Relaxed crystal structures

YCrO3 (R3c), relaxed in r2SCAN+U:
{"group": "R3c", "cell": {"a": 5.416, "c": 13.119}, "sites": [["Y", "6a", 0, 0, 0.28], ["Cr", "6a", 0, 0, 0.0123], ["O", "18b", 0.0786, 0.3443, 0.0892]]}

Y3CrO6 (R3), relaxed in r2SCAN+U:
{"group": "R3", "cell": {"a": 5.592, "c": 14.497}, "sites": [["Cr", "3a", 0, 0, 0.335], ["Y", "3a", 0, 0, 0.1215], ["Y", "3a", 0, 0, 0.628], ["Y", "3a", 0, 0, 0.8464], ["O", "9b", 0.2876, 0.0191, 0.2458], ["O", "9b", 0.0485, 0.709, 0.4054]]}

Y2CrO4 (Immm), relaxed in r2SCAN+U:
{"group": "Immm", "cell": {"a": 3.432, "b": 10.518, "c": 5.57}, "sites": [["Cr", "2a", 0, 0, 0], ["Y", "4g", 0, 0.3106, 0], ["O", "8l", 0, 0.1401, 0.2454]]}
